Relaxed structures from a DFT study of the Ta adatom on Si-terminated CuAl2-type Ta2Si(211)

They can include metastable forms and reference structures, such as a clean host or a free molecule. Learned potentials proposed many of the starting structures, and made any amorphous part.

A slab (Si27Ta49), relaxed in r2SCAN with the first 36 atoms held:
76
Lattice="8.8367 7.8737 0 -6.2795 7.8737 0 0 0 25" pbc="T T F"
Si -0.633 3.919 6.5
Si -1.874 11.793 6.5
Si 3.165 11.793 6.5
Ta -4.425 8.17 6.709
Ta 0.614 8.17 6.709
Ta 5.652 8.17 6.709
Ta 1.886 3.501 7.128
Ta -1.886 6.156 7.082
Ta 3.152 6.156 7.082
Ta 0.646 11.375 7.128
Ta 5.684 11.375 7.128
Ta 1.912 14.03 7.082
Ta -0.614 1.487 7.501
Ta -1.854 9.361 7.501
Ta 3.184 9.361 7.501
Si -4.406 5.739 7.71
Si 0.633 5.739 7.71
Si 5.672 5.739 7.71
Si -3.14 7.558 8.92
Si 1.899 7.558 8.92
Si 6.938 7.558 8.92
Ta -0.652 3.936 9.13
Ta 4.386 3.936 9.13
Ta 3.146 11.81 9.13
Ta 1.886 1.922 9.503
Ta -5.659 7.141 9.548
Ta -0.62 7.141 9.548
Ta 4.418 7.141 9.548
Ta 0.646 9.796 9.503
Ta 5.684 9.796 9.503
Ta -3.12 5.127 9.921
Ta 1.918 5.127 9.921
Ta 0.677 13 9.921
Si -0.633 1.504 10.13
Si -1.874 9.378 10.13
Si 3.165 9.378 10.13
Si 4.397 11.206 11.35
Si 0.626 3.311 11.374
Si -0.633 11.221 11.352
Ta -3.182 7.609 11.541
Ta 1.888 7.565 11.584
Ta 6.921 7.577 11.573
Ta -0.62 5.565 11.885
Ta 4.38 5.637 11.948
Ta 3.117 13.492 11.948
Ta -1.925 2.885 11.967
Ta 3.144 2.858 11.998
Ta 1.891 10.757 11.969
Ta 0.634 0.855 12.343
Ta 4.447 8.726 12.341
Ta -0.58 8.755 12.318
Si -3.186 5.161 12.5
Si 1.91 5.132 12.59
Si 0.636 13.011 12.59
Si -1.857 6.985 13.701
Ta 0.695 3.303 14.034
Si 3.151 7.047 13.983
Ta -0.602 11.082 14.01
Ta 4.352 11.202 13.988
Si 1.919 14.907 13.962
Ta 1.853 9.3 14.238
Ta 6.907 9.281 14.237
Ta -4.376 6.642 14.291
Ta 0.641 6.583 14.325
Ta 5.664 6.628 14.313
Ta -3.131 9.242 14.352
Ta -1.88 4.473 14.588
Ta 3.325 4.584 14.727
Ta 1.889 12.484 14.802
Si 0.644 0.957 15.047
Si 4.435 8.858 15.045
Si -0.625 8.72 15.126
Si -0.532 12.591 15.997
Si 0.128 4.858 16.135
Si 4.801 12.727 16.094
Ta -1.948 6.557 16.174

A slab (Si27Ta49), relaxed in r2SCAN with the first 36 atoms held:
76
Lattice="8.8367 7.8737 0 -6.2795 7.8737 0 0 0 25" pbc="T T F"
Si -0.633 3.919 6.5
Si -1.874 11.793 6.5
Si 3.165 11.793 6.5
Ta -4.425 8.17 6.709
Ta 0.614 8.17 6.709
Ta 5.652 8.17 6.709
Ta 1.886 3.501 7.128
Ta -1.886 6.156 7.082
Ta 3.152 6.156 7.082
Ta 0.646 11.375 7.128
Ta 5.684 11.375 7.128
Ta 1.912 14.03 7.082
Ta -0.614 1.487 7.501
Ta -1.854 9.361 7.501
Ta 3.184 9.361 7.501
Si -4.406 5.739 7.71
Si 0.633 5.739 7.71
Si 5.672 5.739 7.71
Si -3.14 7.558 8.92
Si 1.899 7.558 8.92
Si 6.938 7.558 8.92
Ta -0.652 3.936 9.13
Ta 4.386 3.936 9.13
Ta 3.146 11.81 9.13
Ta 1.886 1.922 9.503
Ta -5.659 7.141 9.548
Ta -0.62 7.141 9.548
Ta 4.418 7.141 9.548
Ta 0.646 9.796 9.503
Ta 5.684 9.796 9.503
Ta -3.12 5.127 9.921
Ta 1.918 5.127 9.921
Ta 0.677 13 9.921
Si -0.633 1.504 10.13
Si -1.874 9.378 10.13
Si 3.165 9.378 10.13
Si 0.617 3.337 11.341
Si -0.63 11.213 11.348
Si 4.406 11.211 11.348
Ta -3.151 7.595 11.57
Ta 1.894 7.566 11.583
Ta 6.906 7.591 11.555
Ta -1.91 2.9 11.938
Ta -0.643 5.627 11.947
Ta 4.383 5.631 11.944
Ta 3.138 13.495 11.925
Ta 3.136 2.887 11.985
Ta 1.888 10.767 11.964
Ta -0.578 8.723 12.319
Ta 4.432 8.718 12.336
Ta 0.661 0.868 12.407
Si -3.152 5.144 12.567
Si 1.888 5.125 12.603
Si 0.648 13.023 12.575
Si -1.871 7.028 13.947
Si 1.894 14.918 13.864
Ta 0.51 3.201 13.958
Si 3.152 7.018 13.979
Ta -0.594 11.117 13.973
Ta 4.383 11.14 13.982
Ta 1.877 9.282 14.209
Ta 6.907 9.317 14.21
Ta -4.41 6.643 14.26
Ta 5.666 6.626 14.311
Ta -3.181 9.315 14.329
Ta 0.638 6.559 14.359
Ta 3.235 4.54 14.8
Ta -1.956 4.587 14.793
Ta 1.944 12.492 14.781
Si -0.578 8.782 15.05
Si 4.429 8.811 15.049
Ta 0.532 0.844 15.468
Si -0.513 12.604 15.973
Si 4.431 12.645 15.987
Si 0.594 4.691 16.074
Si 1.972 2.813 16.27

A slab (Si27Ta49), relaxed in r2SCAN with the first 36 atoms held:
76
Lattice="8.8367 7.8737 0 -6.2795 7.8737 0 0 0 25" pbc="T T F"
Si -0.633 3.919 6.5
Si -1.874 11.793 6.5
Si 3.165 11.793 6.5
Ta -4.425 8.17 6.709
Ta 0.614 8.17 6.709
Ta 5.652 8.17 6.709
Ta 1.886 3.501 7.128
Ta -1.886 6.156 7.082
Ta 3.152 6.156 7.082
Ta 0.646 11.375 7.128
Ta 5.684 11.375 7.128
Ta 1.912 14.03 7.082
Ta -0.614 1.487 7.501
Ta -1.854 9.361 7.501
Ta 3.184 9.361 7.501
Si -4.406 5.739 7.71
Si 0.633 5.739 7.71
Si 5.672 5.739 7.71
Si -3.14 7.558 8.92
Si 1.899 7.558 8.92
Si 6.938 7.558 8.92
Ta -0.652 3.936 9.13
Ta 4.386 3.936 9.13
Ta 3.146 11.81 9.13
Ta 1.886 1.922 9.503
Ta -5.659 7.141 9.548
Ta -0.62 7.141 9.548
Ta 4.418 7.141 9.548
Ta 0.646 9.796 9.503
Ta 5.684 9.796 9.503
Ta -3.12 5.127 9.921
Ta 1.918 5.127 9.921
Ta 0.677 13 9.921
Si -0.633 1.504 10.13
Si -1.874 9.378 10.13
Si 3.165 9.378 10.13
Si 4.397 11.206 11.349
Si 0.626 3.311 11.374
Si -0.633 11.221 11.353
Ta -3.182 7.609 11.541
Ta 1.887 7.565 11.584
Ta 6.921 7.578 11.573
Ta -0.62 5.564 11.886
Ta 4.379 5.637 11.948
Ta 3.117 13.493 11.948
Ta -1.925 2.885 11.967
Ta 3.144 2.858 11.998
Ta 1.891 10.758 11.968
Ta 0.634 0.855 12.343
Ta 4.446 8.726 12.341
Ta -0.58 8.754 12.318
Si -3.186 5.161 12.5
Si 1.91 5.132 12.591
Si 0.636 13.012 12.59
Si -1.857 6.985 13.701
Ta 0.693 3.305 14.035
Si 3.15 7.048 13.983
Ta -0.601 11.081 14.011
Ta 4.352 11.202 13.987
Si 1.918 14.909 13.962
Ta 1.852 9.3 14.238
Ta 6.907 9.283 14.237
Ta -4.377 6.643 14.29
Ta 0.64 6.581 14.327
Ta 5.663 6.629 14.313
Ta -3.131 9.242 14.352
Ta -1.883 4.473 14.589
Ta 3.328 4.584 14.725
Ta 1.891 12.486 14.802
Si 0.644 0.958 15.047
Si 4.434 8.858 15.045
Si -0.625 8.72 15.127
Si -0.531 12.591 15.997
Si 0.122 4.857 16.137
Si 4.795 12.727 16.092
Ta -1.951 6.558 16.174

A slab (Si27Ta49), relaxed in r2SCAN with the first 36 atoms held:
76
Lattice="8.8367 7.8737 0 -6.2795 7.8737 0 0 0 25" pbc="T T F"
Si -0.633 3.919 6.5
Si -1.874 11.793 6.5
Si 3.165 11.793 6.5
Ta -4.425 8.17 6.709
Ta 0.614 8.17 6.709
Ta 5.652 8.17 6.709
Ta 1.886 3.501 7.128
Ta -1.886 6.156 7.082
Ta 3.152 6.156 7.082
Ta 0.646 11.375 7.128
Ta 5.684 11.375 7.128
Ta 1.912 14.03 7.082
Ta -0.614 1.487 7.501
Ta -1.854 9.361 7.501
Ta 3.184 9.361 7.501
Si -4.406 5.739 7.71
Si 0.633 5.739 7.71
Si 5.672 5.739 7.71
Si -3.14 7.558 8.92
Si 1.899 7.558 8.92
Si 6.938 7.558 8.92
Ta -0.652 3.936 9.13
Ta 4.386 3.936 9.13
Ta 3.146 11.81 9.13
Ta 1.886 1.922 9.503
Ta -5.659 7.141 9.548
Ta -0.62 7.141 9.548
Ta 4.418 7.141 9.548
Ta 0.646 9.796 9.503
Ta 5.684 9.796 9.503
Ta -3.12 5.127 9.921
Ta 1.918 5.127 9.921
Ta 0.677 13 9.921
Si -0.633 1.504 10.13
Si -1.874 9.378 10.13
Si 3.165 9.378 10.13
Si 0.613 3.333 11.338
Si 4.41 11.207 11.347
Si -0.63 11.213 11.35
Ta -3.15 7.581 11.562
Ta 1.892 7.573 11.582
Ta 6.916 7.596 11.578
Ta -0.642 5.618 11.94
Ta 4.384 5.634 11.948
Ta 3.122 13.494 11.934
Ta -1.907 2.908 11.975
Ta 3.132 2.889 11.954
Ta 1.885 10.76 11.966
Ta -0.578 8.714 12.317
Ta 4.441 8.714 12.334
Ta 0.65 0.864 12.409
Si -3.163 5.141 12.555
Si 1.904 5.136 12.584
Si 0.635 13.02 12.58
Si -1.878 7.011 13.934
Ta 0.666 3.21 13.955
Si 3.133 7.02 13.973
Ta -0.624 11.098 13.986
Ta 4.363 11.145 13.972
Si 1.898 14.946 13.951
Ta -4.411 6.639 14.244
Ta -3.151 9.293 14.221
Ta 1.857 9.283 14.225
Ta 0.624 6.546 14.323
Ta 5.648 6.601 14.317
Ta 6.898 9.324 14.301
Ta -1.973 4.547 14.801
Ta 3.224 4.572 14.779
Ta 1.904 12.491 14.782
Si -0.59 8.759 15.045
Si 4.406 8.802 15.044
Ta 0.666 0.915 15.468
Si -0.586 12.58 15.991
Si 4.375 12.656 15.972
Si 0.634 4.686 16.084
Si -0.801 2.822 16.295

A slab (Si27Ta49), relaxed in r2SCAN with the first 36 atoms held:
76
Lattice="8.8367 7.8737 0 -6.2795 7.8737 0 0 0 25" pbc="T T F"
Si -0.633 3.919 6.5
Si -1.874 11.793 6.5
Si 3.165 11.793 6.5
Ta -4.425 8.17 6.709
Ta 0.614 8.17 6.709
Ta 5.652 8.17 6.709
Ta 1.886 3.501 7.128
Ta -1.886 6.156 7.082
Ta 3.152 6.156 7.082
Ta 0.646 11.375 7.128
Ta 5.684 11.375 7.128
Ta 1.912 14.03 7.082
Ta -0.614 1.487 7.501
Ta -1.854 9.361 7.501
Ta 3.184 9.361 7.501
Si -4.406 5.739 7.71
Si 0.633 5.739 7.71
Si 5.672 5.739 7.71
Si -3.14 7.558 8.92
Si 1.899 7.558 8.92
Si 6.938 7.558 8.92
Ta -0.652 3.936 9.13
Ta 4.386 3.936 9.13
Ta 3.146 11.81 9.13
Ta 1.886 1.922 9.503
Ta -5.659 7.141 9.548
Ta -0.62 7.141 9.548
Ta 4.418 7.141 9.548
Ta 0.646 9.796 9.503
Ta 5.684 9.796 9.503
Ta -3.12 5.127 9.921
Ta 1.918 5.127 9.921
Ta 0.677 13 9.921
Si -0.633 1.504 10.13
Si -1.874 9.378 10.13
Si 3.165 9.378 10.13
Si 4.405 11.208 11.346
Si 0.608 3.33 11.35
Si -0.623 11.204 11.352
Ta -3.148 7.589 11.56
Ta 1.894 7.569 11.581
Ta 6.935 7.583 11.577
Ta -0.644 5.624 11.941
Ta 4.397 5.623 11.929
Ta 3.143 13.494 11.941
Ta -1.918 2.894 11.961
Ta 3.136 2.897 11.963
Ta 1.894 10.765 11.972
Ta -0.573 8.712 12.323
Ta 4.449 8.712 12.328
Ta 0.649 0.854 12.352
Si -3.153 5.149 12.558
Si 1.893 5.131 12.591
Si 0.652 13.013 12.579
Si -1.884 7.023 13.941
Ta 0.548 3.263 13.993
Si 3.155 7.007 13.959
Ta -0.585 11.101 13.988
Ta 4.402 11.124 13.977
Si 1.903 14.876 13.953
Ta 1.895 9.273 14.212
Ta 6.914 9.286 14.208
Ta -4.395 6.593 14.289
Ta 0.623 6.566 14.332
Ta 5.676 6.602 14.306
Ta -3.122 9.336 14.276
Ta 3.207 4.501 14.828
Ta -1.963 4.596 14.776
Ta 1.921 12.455 14.8
Si 4.444 8.794 15.038
Si 0.658 0.914 15.052
Si -0.568 8.765 15.053
Si -0.567 12.598 16.001
Si 4.423 12.593 15.998
Si 0.747 4.759 16.107
Ta 1.981 2.659 16.389

A slab (Si27Ta49), relaxed in r2SCAN with the first 36 atoms held:
76
Lattice="8.8367 7.8737 0 -6.2795 7.8737 0 0 0 25" pbc="T T F"
Si -0.633 3.919 6.5
Si -1.874 11.793 6.5
Si 3.165 11.793 6.5
Ta -4.425 8.17 6.709
Ta 0.614 8.17 6.709
Ta 5.652 8.17 6.709
Ta 1.886 3.501 7.128
Ta -1.886 6.156 7.082
Ta 3.152 6.156 7.082
Ta 0.646 11.375 7.128
Ta 5.684 11.375 7.128
Ta 1.912 14.03 7.082
Ta -0.614 1.487 7.501
Ta -1.854 9.361 7.501
Ta 3.184 9.361 7.501
Si -4.406 5.739 7.71
Si 0.633 5.739 7.71
Si 5.672 5.739 7.71
Si -3.14 7.558 8.92
Si 1.899 7.558 8.92
Si 6.938 7.558 8.92
Ta -0.652 3.936 9.13
Ta 4.386 3.936 9.13
Ta 3.146 11.81 9.13
Ta 1.886 1.922 9.503
Ta -5.659 7.141 9.548
Ta -0.62 7.141 9.548
Ta 4.418 7.141 9.548
Ta 0.646 9.796 9.503
Ta 5.684 9.796 9.503
Ta -3.12 5.127 9.921
Ta 1.918 5.127 9.921
Ta 0.677 13 9.921
Si -0.633 1.504 10.13
Si -1.874 9.378 10.13
Si 3.165 9.378 10.13
Si 4.409 11.207 11.343
Si 0.612 3.328 11.362
Si -0.632 11.204 11.355
Ta -3.147 7.59 11.564
Ta 1.894 7.566 11.581
Ta 6.929 7.587 11.56
Ta -0.64 5.607 11.945
Ta 4.404 5.627 11.934
Ta 3.142 13.492 11.925
Ta -1.92 2.886 11.964
Ta 3.132 2.865 12.004
Ta 1.891 10.764 11.967
Ta 0.659 0.861 12.349
Ta -0.581 8.712 12.315
Ta 4.454 8.707 12.335
Si 1.919 5.117 12.57
Si -3.156 5.152 12.556
Si 0.653 13.016 12.574
Si -1.882 7.005 13.942
Si 1.9 14.901 13.921
Ta 0.532 3.351 14.027
Si 3.154 7.017 13.973
Ta -0.577 11.091 13.994
Ta 4.387 11.125 13.968
Ta 1.904 9.296 14.212
Ta 0.652 6.478 14.34
Ta -4.423 6.63 14.268
Ta 5.68 6.62 14.294
Ta 6.928 9.309 14.264
Ta -3.108 9.312 14.359
Ta 3.261 4.541 14.79
Ta -1.996 4.565 14.796
Ta 1.922 12.475 14.79
Si 4.449 8.802 15.044
Si 0.634 0.951 15.063
Si -0.537 8.737 15.05
Si -0.526 12.605 15.981
Si 4.402 12.623 15.976
Si 1.971 2.782 16.21
Ta 0.48 4.732 16.342

A slab (Si27Ta49), relaxed in r2SCAN with the first 36 atoms held:
76
Lattice="8.8367 7.8737 0 -6.2795 7.8737 0 0 0 25" pbc="T T F"
Si -0.633 3.919 6.5
Si -1.874 11.793 6.5
Si 3.165 11.793 6.5
Ta -4.425 8.17 6.709
Ta 0.614 8.17 6.709
Ta 5.652 8.17 6.709
Ta 1.886 3.501 7.128
Ta -1.886 6.156 7.082
Ta 3.152 6.156 7.082
Ta 0.646 11.375 7.128
Ta 5.684 11.375 7.128
Ta 1.912 14.03 7.082
Ta -0.614 1.487 7.501
Ta -1.854 9.361 7.501
Ta 3.184 9.361 7.501
Si -4.406 5.739 7.71
Si 0.633 5.739 7.71
Si 5.672 5.739 7.71
Si -3.14 7.558 8.92
Si 1.899 7.558 8.92
Si 6.938 7.558 8.92
Ta -0.652 3.936 9.13
Ta 4.386 3.936 9.13
Ta 3.146 11.81 9.13
Ta 1.886 1.922 9.503
Ta -5.659 7.141 9.548
Ta -0.62 7.141 9.548
Ta 4.418 7.141 9.548
Ta 0.646 9.796 9.503
Ta 5.684 9.796 9.503
Ta -3.12 5.127 9.921
Ta 1.918 5.127 9.921
Ta 0.677 13 9.921
Si -0.633 1.504 10.13
Si -1.874 9.378 10.13
Si 3.165 9.378 10.13
Si 0.615 3.333 11.347
Si 4.412 11.206 11.347
Si -0.623 11.206 11.354
Ta -3.157 7.581 11.556
Ta 1.881 7.582 11.582
Ta 6.926 7.58 11.575
Ta -0.655 5.618 11.941
Ta 4.396 5.619 11.945
Ta 3.15 13.496 11.944
Ta -1.908 2.884 11.967
Ta 3.134 2.913 11.971
Ta 1.899 10.761 11.965
Ta 0.648 0.834 12.32
Ta 4.439 8.714 12.325
Ta -0.597 8.726 12.368
Si -3.151 5.139 12.578
Si 1.882 5.149 12.577
Si 0.665 13.015 12.572
Si -1.911 7.011 13.936
Si 1.905 14.908 13.946
Ta 0.576 3.247 13.965
Si 3.15 6.995 13.96
Ta 4.418 11.105 13.983
Ta -0.577 11.151 13.994
Ta 1.892 9.273 14.205
Ta 6.896 9.286 14.23
Ta -4.427 6.58 14.314
Ta 0.616 6.604 14.317
Ta 5.689 6.573 14.307
Ta -3.168 9.304 14.261
Ta 3.083 4.502 14.842
Ta -1.89 4.586 14.796
Ta 2.004 12.486 14.751
Si 0.632 0.912 15.035
Si 4.445 8.77 15.04
Si -0.591 8.787 15.11
Si 0.587 4.726 16.006
Si 4.448 12.572 16.003
Si -0.73 12.66 16.112
Ta -1.933 10.534 16.375

A slab (Si27Ta49), relaxed in r2SCAN with the first 36 atoms held:
76
Lattice="8.8367 7.8737 0 -6.2795 7.8737 0 0 0 25" pbc="T T F"
Si -0.633 3.919 6.5
Si -1.874 11.793 6.5
Si 3.165 11.793 6.5
Ta -4.425 8.17 6.709
Ta 0.614 8.17 6.709
Ta 5.652 8.17 6.709
Ta 1.886 3.501 7.128
Ta -1.886 6.156 7.082
Ta 3.152 6.156 7.082
Ta 0.646 11.375 7.128
Ta 5.684 11.375 7.128
Ta 1.912 14.03 7.082
Ta -0.614 1.487 7.501
Ta -1.854 9.361 7.501
Ta 3.184 9.361 7.501
Si -4.406 5.739 7.71
Si 0.633 5.739 7.71
Si 5.672 5.739 7.71
Si -3.14 7.558 8.92
Si 1.899 7.558 8.92
Si 6.938 7.558 8.92
Ta -0.652 3.936 9.13
Ta 4.386 3.936 9.13
Ta 3.146 11.81 9.13
Ta 1.886 1.922 9.503
Ta -5.659 7.141 9.548
Ta -0.62 7.141 9.548
Ta 4.418 7.141 9.548
Ta 0.646 9.796 9.503
Ta 5.684 9.796 9.503
Ta -3.12 5.127 9.921
Ta 1.918 5.127 9.921
Ta 0.677 13 9.921
Si -0.633 1.504 10.13
Si -1.874 9.378 10.13
Si 3.165 9.378 10.13
Si -0.626 11.195 11.349
Si 4.408 11.208 11.339
Si 0.608 3.344 11.352
Ta -3.164 7.591 11.571
Ta 1.887 7.563 11.596
Ta 6.92 7.596 11.554
Ta -0.652 5.631 11.937
Ta 4.402 5.618 11.932
Ta 3.132 13.505 11.931
Ta -1.914 2.899 11.97
Ta 3.126 2.876 11.974
Ta 1.897 10.753 11.97
Ta -0.6 8.691 12.344
Ta 4.439 8.698 12.324
Ta 0.654 0.905 12.386
Si 1.919 5.13 12.565
Si -3.181 5.156 12.558
Si 0.651 13.015 12.566
Ta 4.346 11.114 13.949
Si 1.884 14.937 13.914
Ta 0.517 3.417 13.976
Si -1.903 6.997 13.985
Si 3.152 6.978 13.984
Ta -0.534 11.068 13.982
Ta 1.856 9.229 14.215
Ta 0.617 6.507 14.284
Ta 5.679 6.609 14.296
Ta -4.443 6.667 14.284
Ta -3.103 9.331 14.319
Ta 6.911 9.353 14.338
Ta 3.377 4.463 14.675
Ta -2.084 4.515 14.79
Ta 1.939 12.501 14.772
Si 4.426 8.786 15.04
Si 0.653 0.994 15.136
Si -0.582 8.724 15.072
Si -0.476 12.588 15.968
Si 4.386 12.629 15.97
Si 1.872 3.003 16.196
Ta -0.616 2.833 16.397

A slab (Si27Ta49), relaxed in r2SCAN with the first 36 atoms held:
76
Lattice="8.8367 7.8737 0 -6.2795 7.8737 0 0 0 25" pbc="T T F"
Si -0.633 3.919 6.5
Si -1.874 11.793 6.5
Si 3.165 11.793 6.5
Ta -4.425 8.17 6.709
Ta 0.614 8.17 6.709
Ta 5.652 8.17 6.709
Ta 1.886 3.501 7.128
Ta -1.886 6.156 7.082
Ta 3.152 6.156 7.082
Ta 0.646 11.375 7.128
Ta 5.684 11.375 7.128
Ta 1.912 14.03 7.082
Ta -0.614 1.487 7.501
Ta -1.854 9.361 7.501
Ta 3.184 9.361 7.501
Si -4.406 5.739 7.71
Si 0.633 5.739 7.71
Si 5.672 5.739 7.71
Si -3.14 7.558 8.92
Si 1.899 7.558 8.92
Si 6.938 7.558 8.92
Ta -0.652 3.936 9.13
Ta 4.386 3.936 9.13
Ta 3.146 11.81 9.13
Ta 1.886 1.922 9.503
Ta -5.659 7.141 9.548
Ta -0.62 7.141 9.548
Ta 4.418 7.141 9.548
Ta 0.646 9.796 9.503
Ta 5.684 9.796 9.503
Ta -3.12 5.127 9.921
Ta 1.918 5.127 9.921
Ta 0.677 13 9.921
Si -0.633 1.504 10.13
Si -1.874 9.378 10.13
Si 3.165 9.378 10.13
Si 0.612 3.333 11.347
Si -0.628 11.207 11.338
Si 4.409 11.213 11.35
Ta -3.161 7.596 11.577
Ta 1.889 7.581 11.562
Ta 6.93 7.573 11.582
Ta -0.676 5.62 11.933
Ta 4.396 5.618 11.94
Ta 3.143 13.508 11.948
Ta -1.913 2.886 11.966
Ta 3.132 2.907 11.975
Ta 1.891 10.763 11.955
Ta 0.644 0.841 12.334
Ta 4.461 8.714 12.317
Ta -0.591 8.738 12.409
Si -3.163 5.146 12.579
Si 1.876 5.141 12.555
Si 0.663 13.009 12.583
Si 3.161 7.011 13.934
Ta 0.565 3.272 13.972
Si -1.9 7.073 13.951
Ta -0.575 11.084 13.955
Ta 4.415 11.098 13.986
Si 1.892 14.894 13.972
Ta 0.628 6.639 14.244
Ta 1.888 9.293 14.221
Ta 6.896 9.283 14.226
Ta 5.663 6.546 14.322
Ta -4.43 6.601 14.317
Ta -3.18 9.324 14.301
Ta 3.066 4.547 14.801
Ta -1.894 4.617 14.782
Ta 1.984 12.446 14.779
Si 0.608 0.928 15.044
Si 4.449 8.759 15.045
Ta -0.575 8.789 15.468
Si 0.578 4.783 15.972
Si 4.453 12.581 15.991
Si -0.606 12.56 16.084
Si -2.041 10.696 16.296
